Relaxed structures from a DFT study of these cases:
- interstitial Al in NiSi2 (Fm-3m)
- Al on Ni's site in NiSi2 (Fm-3m)
- Al on Si's site in NiSi2 (Fm-3m)

They can include metastable forms and reference structures, such as a clean host or a free molecule. Learned potentials proposed many of the starting structures, and made any amorphous part.

A periodic cell (AlNi64Si128), relaxed in r2SCAN:
193
Lattice="0 10.7726 10.7726 10.7726 0 10.7726 10.7726 10.7726 0" pbc="T T T"
Ni 2.693 2.693 0.021
Si 1.253 1.253 1.253
Si 4.134 4.134 1.253
Si 6.744 6.744 1.344
Si 9.415 9.415 1.344
Ni 2.693 0.021 2.693
Ni 0.021 2.693 2.693
Al 2.693 2.693 2.693
Ni 5.365 2.693 2.693
Ni 2.693 5.365 2.693
Ni 8.08 5.387 2.693
Ni 5.387 8.08 2.693
Ni 10.772 8.079 2.693
Ni 8.079 10.772 2.693
Si 6.745 4.044 4.044
Si 4.044 6.745 4.044
Si 6.744 6.744 4.042
Si 9.426 6.733 4.041
Si 6.733 9.426 4.041
Si 9.415 9.415 4.042
Si 12.115 9.413 4.044
Si 9.413 12.115 4.044
Si 4.134 1.253 4.134
Si 1.253 4.134 4.134
Si 4.134 4.134 4.134
Si 12.025 12.025 4.134
Ni 2.693 2.693 5.365
Ni 8.08 2.693 5.387
Ni 5.426 5.426 5.426
Ni 10.772 5.387 5.387
Ni 2.693 8.08 5.387
Ni 8.079 8.079 5.39
Ni 13.466 8.079 5.387
Ni 10.733 10.733 5.426
Ni 5.387 10.772 5.387
Ni 8.079 13.466 5.387
Si 6.744 1.344 6.744
Si 4.044 4.044 6.745
Si 6.744 4.042 6.744
Si 9.426 4.041 6.733
Si 1.344 6.744 6.744
Si 4.042 6.744 6.744
Si 6.749 6.749 6.749
Si 9.427 6.732 6.732
Si 12.118 6.733 6.733
Si 4.041 9.426 6.733
Si 6.732 9.427 6.732
Si 9.41 9.41 6.749
Si 12.117 9.415 6.744
Si 14.815 9.415 6.744
Si 6.733 12.118 6.733
Si 9.415 12.117 6.744
Si 12.115 12.115 6.745
Si 14.816 12.115 6.745
Si 9.415 14.815 6.744
Si 12.115 14.816 6.745
Ni 5.387 2.693 8.08
Ni 10.772 2.693 8.079
Ni 2.693 5.387 8.08
Ni 8.079 5.39 8.079
Ni 13.466 5.387 8.079
Ni 5.39 8.079 8.079
Ni 10.769 8.079 8.079
Ni 2.693 10.772 8.079
Ni 8.079 10.769 8.079
Ni 13.466 10.772 8.08
Ni 5.387 13.466 8.079
Ni 10.772 13.466 8.08
Si 9.415 1.344 9.415
Si 6.733 4.041 9.426
Si 9.415 4.042 9.415
Si 12.115 4.044 9.413
Si 4.041 6.733 9.426
Si 6.732 6.732 9.427
Si 9.41 6.749 9.41
Si 12.117 6.744 9.415
Si 14.815 6.744 9.415
Si 1.344 9.415 9.415
Si 4.042 9.415 9.415
Si 6.749 9.41 9.41
Si 9.427 9.427 9.427
Si 12.118 9.426 9.426
Si 14.814 9.426 9.426
Si 17.505 9.427 9.427
Si 4.044 12.115 9.413
Si 6.744 12.117 9.415
Si 9.426 12.118 9.426
Si 12.119 12.119 9.43
Si 14.812 12.119 9.43
Si 17.506 12.118 9.426
Si 6.744 14.815 9.415
Si 9.426 14.814 9.426
Si 12.119 14.812 9.43
Si 14.812 14.812 9.43
Si 9.427 17.505 9.427
Si 12.118 17.506 9.426
Ni 10.733 5.426 10.733
Ni 5.426 10.733 10.733
Ni 8.079 2.693 10.772
Ni 5.387 5.387 10.772
Ni 2.693 8.079 10.772
Ni 8.079 8.079 10.769
Ni 13.466 8.08 10.772
Ni 10.772 10.772 10.772
Ni 16.16 10.772 10.772
Ni 8.08 13.466 10.772
Ni 13.466 13.466 10.774
Ni 10.772 16.16 10.772
Si 12.025 4.134 12.025
Si 4.134 12.025 12.025
Si 9.413 4.044 12.115
Si 6.733 6.733 12.118
Si 9.415 6.744 12.117
Si 12.115 6.745 12.115
Si 14.816 6.745 12.115
Si 4.044 9.413 12.115
Si 6.744 9.415 12.117
Si 9.426 9.426 12.118
Si 12.119 9.43 12.119
Si 14.812 9.43 12.119
Si 17.506 9.426 12.118
Si 6.745 12.115 12.115
Si 9.43 12.119 12.119
Si 12.12 12.12 12.12
Si 14.812 12.12 12.12
Si 17.501 12.119 12.119
Si 20.186 12.115 12.115
Si 6.745 14.816 12.115
Si 9.43 14.812 12.119
Si 12.12 14.812 12.12
Si 14.812 14.812 12.12
Si 17.501 14.812 12.119
Si 9.426 17.506 12.118
Si 12.119 17.501 12.119
Si 14.812 17.501 12.119
Si 12.115 20.186 12.115
Ni 8.079 5.387 13.466
Ni 5.387 8.079 13.466
Ni 10.772 8.08 13.466
Ni 8.08 10.772 13.466
Ni 13.466 10.774 13.466
Ni 10.774 13.466 13.466
Ni 16.157 13.466 13.466
Ni 13.466 16.157 13.466
Si 9.415 6.744 14.815
Si 12.115 6.745 14.816
Si 6.744 9.415 14.815
Si 9.426 9.426 14.814
Si 12.119 9.43 14.812
Si 14.812 9.43 14.812
Si 6.745 12.115 14.816
Si 9.43 12.119 14.812
Si 12.12 12.12 14.812
Si 14.812 12.12 14.812
Si 17.501 12.119 14.812
Si 9.43 14.812 14.812
Si 12.12 14.812 14.812
Si 14.812 14.812 14.812
Si 17.501 14.812 14.812
Si 20.186 14.816 14.816
Si 12.119 17.501 14.812
Si 14.812 17.501 14.812
Si 17.506 17.506 14.814
Si 14.816 20.186 14.816
Ni 10.772 10.772 16.16
Ni 13.466 13.466 16.157
Ni 16.16 16.16 16.16
Ni 21.505 16.199 16.199
Ni 18.852 18.852 16.163
Ni 16.199 21.505 16.199
Si 9.427 9.427 17.505
Si 12.118 9.426 17.506
Si 9.426 12.118 17.506
Si 12.119 12.119 17.501
Si 14.812 12.119 17.501
Si 12.119 14.812 17.501
Si 14.812 14.812 17.501
Si 17.506 14.814 17.506
Si 14.814 17.506 17.506
Si 17.505 17.505 17.505
Si 20.183 17.521 17.521
Si 17.521 20.183 17.521
Ni 18.852 16.163 18.852
Ni 16.163 18.852 18.852
Ni 21.542 18.852 18.852
Ni 18.852 21.542 18.852
Si 12.115 12.115 20.186
Si 14.816 14.816 20.186
Si 17.521 17.521 20.183
Si 20.183 20.183 20.183
Ni 16.199 16.199 21.505
Ni 18.852 18.852 21.542
Ni 21.505 21.505 21.505

A periodic cell (AlNi63Si128), relaxed in r2SCAN:
192
Lattice="0 10.7726 10.7726 10.7726 0 10.7726 10.7726 10.7726 0" pbc="T T T"
Al 0 0 0
Ni 2.741 2.741 0
Ni 5.386 5.386 0
Ni 8.031 8.031 0
Si 1.425 1.425 1.425
Si 4.055 4.055 1.354
Si 6.718 6.718 1.354
Si 9.348 9.348 1.425
Ni 2.741 0 2.741
Ni 0 2.741 2.741
Ni 5.391 2.698 2.698
Ni 2.698 5.391 2.698
Ni 8.075 5.382 2.698
Ni 10.773 8.031 2.741
Ni 5.382 8.075 2.698
Ni 8.031 10.773 2.741
Si 4.04 4.04 4.04
Si 6.731 4.041 4.041
Si 4.041 6.731 4.041
Si 6.732 6.732 4.04
Si 4.055 1.354 4.055
Si 1.354 4.055 4.055
Si 9.418 6.718 4.055
Si 6.718 9.418 4.055
Si 9.422 9.422 4.051
Si 12.123 9.422 4.051
Si 9.422 12.123 4.051
Si 12.123 12.123 4.051
Ni 5.386 0 5.386
Ni 2.698 2.698 5.391
Ni 8.075 2.698 5.382
Ni 0 5.386 5.386
Ni 5.386 5.386 5.386
Ni 10.773 5.386 5.386
Ni 2.698 8.075 5.382
Ni 8.075 8.075 5.391
Ni 5.386 10.773 5.386
Ni 10.773 10.773 5.394
Si 6.718 1.354 6.718
Si 4.041 4.041 6.731
Si 6.732 4.04 6.732
Si 9.418 4.055 6.718
Si 1.354 6.718 6.718
Si 4.04 6.732 6.732
Si 6.731 6.731 6.731
Si 9.425 6.73 6.73
Si 12.12 6.73 6.73
Si 4.055 9.418 6.718
Si 6.73 9.425 6.73
Si 9.424 9.424 6.732
Si 12.122 9.424 6.732
Si 14.815 9.425 6.73
Si 6.73 12.12 6.73
Si 9.424 12.122 6.732
Si 12.122 12.122 6.732
Si 14.815 12.12 6.73
Si 9.425 14.815 6.73
Si 12.12 14.815 6.73
Ni 8.031 0 8.031
Ni 10.773 2.741 8.031
Ni 0 8.031 8.031
Ni 2.741 10.773 8.031
Ni 5.382 2.698 8.075
Ni 2.698 5.382 8.075
Ni 8.075 5.391 8.075
Ni 5.391 8.075 8.075
Ni 10.773 8.076 8.076
Ni 8.076 10.773 8.076
Ni 13.469 10.773 8.076
Ni 10.773 13.469 8.076
Si 9.348 1.425 9.348
Si 1.425 9.348 9.348
Si 6.718 4.055 9.418
Si 9.422 4.051 9.422
Si 12.123 4.051 9.422
Si 4.055 6.718 9.418
Si 6.73 6.73 9.425
Si 9.424 6.732 9.424
Si 12.122 6.732 9.424
Si 14.815 6.73 9.425
Si 4.051 9.422 9.422
Si 6.732 9.424 9.424
Si 9.425 9.425 9.425
Si 12.121 9.425 9.425
Si 14.813 9.424 9.424
Si 17.494 9.422 9.422
Si 4.051 12.123 9.422
Si 6.732 12.122 9.424
Si 9.425 12.121 9.425
Si 12.121 12.121 9.425
Si 14.813 12.122 9.424
Si 17.494 12.123 9.422
Si 6.73 14.815 9.425
Si 9.424 14.813 9.424
Si 12.122 14.813 9.424
Si 14.815 14.815 9.425
Si 9.422 17.494 9.422
Si 12.123 17.494 9.422
Ni 8.031 2.741 10.773
Ni 5.386 5.386 10.773
Ni 10.773 5.394 10.773
Ni 2.741 8.031 10.773
Ni 8.076 8.076 10.773
Ni 13.469 8.076 10.773
Ni 5.394 10.773 10.773
Ni 10.773 10.773 10.773
Ni 16.152 10.773 10.773
Ni 8.076 13.469 10.773
Ni 13.469 13.469 10.773
Ni 10.773 16.152 10.773
Si 9.422 4.051 12.123
Si 12.123 4.051 12.123
Si 6.73 6.73 12.12
Si 9.424 6.732 12.122
Si 12.122 6.732 12.122
Si 14.815 6.73 12.12
Si 4.051 9.422 12.123
Si 6.732 9.424 12.122
Si 9.425 9.425 12.121
Si 12.121 9.425 12.121
Si 14.813 9.424 12.122
Si 17.494 9.422 12.123
Si 4.051 12.123 12.123
Si 6.732 12.122 12.122
Si 9.425 12.121 12.121
Si 12.121 12.121 12.121
Si 14.813 12.122 12.122
Si 17.494 12.123 12.123
Si 6.73 14.815 12.12
Si 9.424 14.813 12.122
Si 12.122 14.813 12.122
Si 14.815 14.815 12.12
Si 17.491 14.827 12.127
Si 9.422 17.494 12.123
Si 12.123 17.494 12.123
Si 14.827 17.491 12.127
Si 20.121 12.197 12.197
Si 12.197 20.121 12.197
Ni 10.773 8.076 13.469
Ni 8.076 10.773 13.469
Ni 13.469 10.773 13.469
Ni 10.773 13.469 13.469
Ni 16.155 13.471 13.471
Ni 13.471 16.155 13.471
Ni 18.847 16.163 13.471
Ni 16.163 18.847 13.471
Si 9.425 6.73 14.815
Si 12.12 6.73 14.815
Si 6.73 9.425 14.815
Si 9.424 9.424 14.813
Si 12.122 9.424 14.813
Si 14.815 9.425 14.815
Si 6.73 12.12 14.815
Si 9.424 12.122 14.813
Si 12.122 12.122 14.813
Si 14.815 12.12 14.815
Si 17.491 12.127 14.827
Si 9.425 14.815 14.815
Si 12.12 14.815 14.815
Si 14.814 14.814 14.814
Si 17.505 14.813 14.813
Si 20.191 14.827 14.827
Si 12.127 17.491 14.827
Si 14.813 17.505 14.813
Si 17.504 17.504 14.814
Si 14.827 20.191 14.827
Ni 10.773 10.773 16.152
Ni 13.471 13.471 16.155
Ni 18.847 13.471 16.163
Ni 16.159 16.159 16.159
Ni 13.471 18.847 16.163
Ni 18.847 18.847 16.155
Si 9.422 9.422 17.494
Si 12.123 9.422 17.494
Si 9.422 12.123 17.494
Si 12.123 12.123 17.494
Si 14.827 12.127 17.491
Si 12.127 14.827 17.491
Si 14.813 14.813 17.505
Si 17.504 14.814 17.504
Si 14.814 17.504 17.504
Si 17.505 17.505 17.505
Si 20.191 17.491 17.491
Si 17.491 20.191 17.491
Ni 16.163 13.471 18.847
Ni 13.471 16.163 18.847
Ni 18.847 16.155 18.847
Ni 16.155 18.847 18.847
Si 12.197 12.197 20.121
Si 20.121 20.121 20.121
Si 14.827 14.827 20.191
Si 17.491 17.491 20.191

A periodic cell (AlNi64Si127), relaxed in r2SCAN:
192
Lattice="0 10.7726 10.7726 10.7726 0 10.7726 10.7726 10.7726 0" pbc="T T T"
Ni 5.393 5.393 0
Ni 8.073 8.073 0
Al 1.347 1.347 1.347
Si 4.044 4.044 1.343
Si 6.733 6.733 1.348
Si 9.422 9.422 1.343
Ni 5.386 2.693 2.693
Ni 2.693 5.386 2.693
Ni 8.079 5.387 2.694
Ni 5.387 8.079 2.694
Ni 10.773 8.08 2.693
Ni 8.08 10.773 2.693
Si 4.044 1.343 4.044
Si 1.343 4.044 4.044
Si 4.037 4.037 4.037
Si 6.732 4.04 4.04
Si 4.04 6.732 4.04
Si 6.733 6.733 4.04
Si 9.426 6.734 4.04
Si 6.734 9.426 4.04
Si 9.429 9.429 4.037
Si 12.123 9.422 4.044
Si 9.422 12.123 4.044
Si 12.119 12.119 4.027
Ni 5.393 0 5.393
Ni 2.693 2.693 5.386
Ni 8.079 2.694 5.387
Ni 0 5.393 5.393
Ni 5.386 5.386 5.386
Ni 10.772 5.387 5.387
Ni 2.694 8.079 5.387
Ni 8.08 8.08 5.386
Ni 13.466 8.073 5.393
Ni 5.387 10.772 5.387
Ni 10.773 10.773 5.386
Ni 8.073 13.466 5.393
Si 6.733 1.348 6.733
Si 4.04 4.04 6.732
Si 6.733 4.04 6.733
Si 9.426 4.04 6.734
Si 1.348 6.733 6.733
Si 4.04 6.733 6.733
Si 6.733 6.733 6.733
Si 9.425 6.733 6.733
Si 12.118 6.733 6.733
Si 4.04 9.426 6.734
Si 6.733 9.425 6.733
Si 9.426 9.426 6.732
Si 12.119 9.425 6.731
Si 14.813 9.425 6.733
Si 6.733 12.118 6.733
Si 9.425 12.119 6.731
Si 12.119 12.119 6.726
Si 14.814 12.12 6.731
Si 9.425 14.813 6.733
Si 12.12 14.814 6.731
Ni 8.073 0 8.073
Ni 5.387 2.694 8.079
Ni 10.773 2.693 8.08
Ni 2.694 5.387 8.079
Ni 8.08 5.386 8.08
Ni 13.466 5.393 8.073
Ni 0 8.073 8.073
Ni 5.386 8.08 8.08
Ni 10.772 8.079 8.079
Ni 16.159 8.079 8.079
Ni 2.693 10.773 8.08
Ni 8.079 10.772 8.079
Ni 13.466 10.773 8.076
Ni 5.393 13.466 8.073
Ni 10.773 13.466 8.076
Ni 8.079 16.159 8.079
Si 9.422 1.343 9.422
Si 6.734 4.04 9.426
Si 9.429 4.037 9.429
Si 12.123 4.044 9.422
Si 4.04 6.734 9.426
Si 6.733 6.733 9.425
Si 9.426 6.732 9.426
Si 12.119 6.731 9.425
Si 14.813 6.733 9.425
Si 1.343 9.422 9.422
Si 4.037 9.429 9.429
Si 6.732 9.426 9.426
Si 9.425 9.425 9.425
Si 12.119 9.425 9.425
Si 14.812 9.427 9.427
Si 17.506 9.425 9.425
Si 4.044 12.123 9.422
Si 6.731 12.119 9.425
Si 9.425 12.119 9.425
Si 12.119 12.119 9.424
Si 14.813 12.119 9.425
Si 17.507 12.12 9.425
Si 6.733 14.813 9.425
Si 9.427 14.812 9.427
Si 12.119 14.813 9.425
Si 14.813 14.813 9.425
Si 9.425 17.506 9.425
Si 12.12 17.507 9.425
Ni 8.08 2.693 10.773
Ni 5.387 5.387 10.772
Ni 10.773 5.386 10.773
Ni 2.693 8.08 10.773
Ni 8.079 8.079 10.772
Ni 13.466 8.076 10.773
Ni 5.386 10.773 10.773
Ni 10.772 10.772 10.772
Ni 16.162 10.773 10.773
Ni 8.076 13.466 10.773
Ni 13.466 13.466 10.772
Ni 10.773 16.162 10.773
Si 9.422 4.044 12.123
Si 12.119 4.027 12.119
Si 6.733 6.733 12.118
Si 9.425 6.731 12.119
Si 12.119 6.726 12.119
Si 14.814 6.731 12.12
Si 4.044 9.422 12.123
Si 6.731 9.425 12.119
Si 9.425 9.425 12.119
Si 12.119 9.424 12.119
Si 14.813 9.425 12.119
Si 17.507 9.425 12.12
Si 4.027 12.119 12.119
Si 6.726 12.119 12.119
Si 9.424 12.119 12.119
Si 12.119 12.119 12.119
Si 14.814 12.119 12.119
Si 17.513 12.119 12.119
Si 20.211 12.119 12.119
Si 6.731 14.814 12.12
Si 9.425 14.813 12.119
Si 12.119 14.814 12.119
Si 14.813 14.813 12.119
Si 17.507 14.814 12.119
Si 9.425 17.507 12.12
Si 12.119 17.513 12.119
Si 14.814 17.507 12.119
Si 12.119 20.211 12.119
Ni 8.073 5.393 13.466
Ni 5.393 8.073 13.466
Ni 10.773 8.076 13.466
Ni 8.076 10.773 13.466
Ni 13.466 10.772 13.466
Ni 10.772 13.466 13.466
Ni 16.162 13.466 13.466
Ni 21.511 13.5 13.5
Ni 13.466 16.162 13.466
Ni 13.5 21.511 13.5
Si 9.425 6.733 14.813
Si 12.12 6.731 14.814
Si 6.733 9.425 14.813
Si 9.427 9.427 14.812
Si 12.119 9.425 14.813
Si 14.813 9.425 14.813
Si 6.731 12.12 14.814
Si 9.425 12.119 14.813
Si 12.119 12.119 14.814
Si 14.813 12.119 14.813
Si 17.507 12.119 14.814
Si 9.425 14.813 14.813
Si 12.119 14.813 14.813
Si 14.812 14.812 14.812
Si 17.506 14.813 14.813
Si 20.185 14.826 14.826
Si 12.119 17.507 14.814
Si 14.813 17.506 14.813
Si 17.506 17.506 14.813
Si 14.826 20.185 14.826
Ni 8.079 8.079 16.159
Ni 10.773 10.773 16.162
Ni 13.466 13.466 16.162
Ni 16.159 16.159 16.159
Si 9.425 9.425 17.506
Si 12.12 9.425 17.507
Si 9.425 12.12 17.507
Si 12.119 12.119 17.513
Si 14.814 12.119 17.507
Si 12.119 14.814 17.507
Si 14.813 14.813 17.506
Si 17.506 14.813 17.506
Si 14.813 17.506 17.506
Si 17.506 17.506 17.506
Si 20.198 17.506 17.506
Si 17.506 20.198 17.506
Si 12.119 12.119 20.211
Si 14.826 14.826 20.185
Si 17.506 17.506 20.198
Si 20.185 20.185 20.185
Ni 13.5 13.5 21.511
Ni 21.511 21.511 21.511
